Relaxed crystal structures

BaMg6Zn2 (P4/mmm), relaxed in r2SCAN:
{"group": "P4/mmm", "cell": {"a": 4.67, "c": 10.091}, "sites": [["Ba", "1a", 0, 0, 0], ["Mg", "1b", 0, 0, 0.5], ["Mg", "1d", 0.5, 0.5, 0.5], ["Mg", "4i", 0, 0.5, 0.2913], ["Zn", "2h", 0.5, 0.5, 0.1313]]}

BaMg6Ga2 (P4/mmm), relaxed in r2SCAN:
{"group": "P4/mmm", "cell": {"a": 4.722, "c": 9.84}, "sites": [["Ba", "1a", 0, 0, 0], ["Mg", "1b", 0, 0, 0.5], ["Mg", "1d", 0.5, 0.5, 0.5], ["Mg", "4i", 0, 0.5, 0.2886], ["Ga", "2h", 0.5, 0.5, 0.1341]]}

SrMg6Sn2 (P4/mmm), relaxed in r2SCAN:
{"group": "P4/mmm", "cell": {"a": 4.643, "c": 10.772}, "sites": [["Sr", "1a", 0, 0, 0], ["Mg", "1b", 0, 0, 0.5], ["Mg", "1d", 0.5, 0.5, 0.5], ["Mg", "4i", 0, 0.5, 0.2983], ["Sn", "2h", 0.5, 0.5, 0.1372]]}
